Relaxed crystal structures

La2CoMoO6 (P21/c), relaxed in r2SCAN+U:
{"group": "P2_1/n", "cell": {"a": 5.628, "b": 5.761, "c": 7.932, "beta": 89.51}, "sites": [["La", "4e", 0.985, 0.0511, 0.248], ["Co", "2c", 0, 0.5, 0], ["Mo", "2b", 0.5, 0, 0], ["O", "4e", 0.0938, 0.4752, 0.2555], ["O", "4e", 0.696, 0.2852, 0.0495], ["O", "4e", 0.2023, 0.2055, 0.9499]]}

NiCoMoO6 (P312), relaxed in r2SCAN+U:
{"group": "P312", "cell": {"a": 4.885, "c": 4.397}, "sites": [["Ni", "1a", 0, 0, 0], ["Co", "1d", "1/3", "2/3", 0.5], ["Mo", "1f", "2/3", "1/3", 0.5], ["O", "6l", 0.3488, 0.9948, 0.2652]]}

CoCrO3 (R-3), relaxed in r2SCAN+U:
{"group": "R-3", "cell": {"a": 4.857, "c": 13.379}, "sites": [["Co", "6c", 0, 0, 0.3441], ["Cr", "6c", 0, 0, 0.1499], ["O", "18f", 0.3017, -0.007, 0.2523]]}

Ac2CoMoO6 (P-1), relaxed in r2SCAN+U:
{"group": "P-1", "cell": {"a": 5.648, "b": 5.708, "c": 5.716, "alpha": 60.29, "beta": 61.7, "gamma": 61.4}, "sites": [["Co", "1a", 0, 0, 0], ["Ac", "2i", 0.2441, 0.2483, 0.2549], ["Mo", "1h", 0.5, 0.5, 0.5], ["O", "2i", 0.1992, 0.3099, 0.7232], ["O", "2i", 0.2215, 0.8072, 0.6919], ["O", "2i", 0.3299, 0.7366, 0.1824]]}
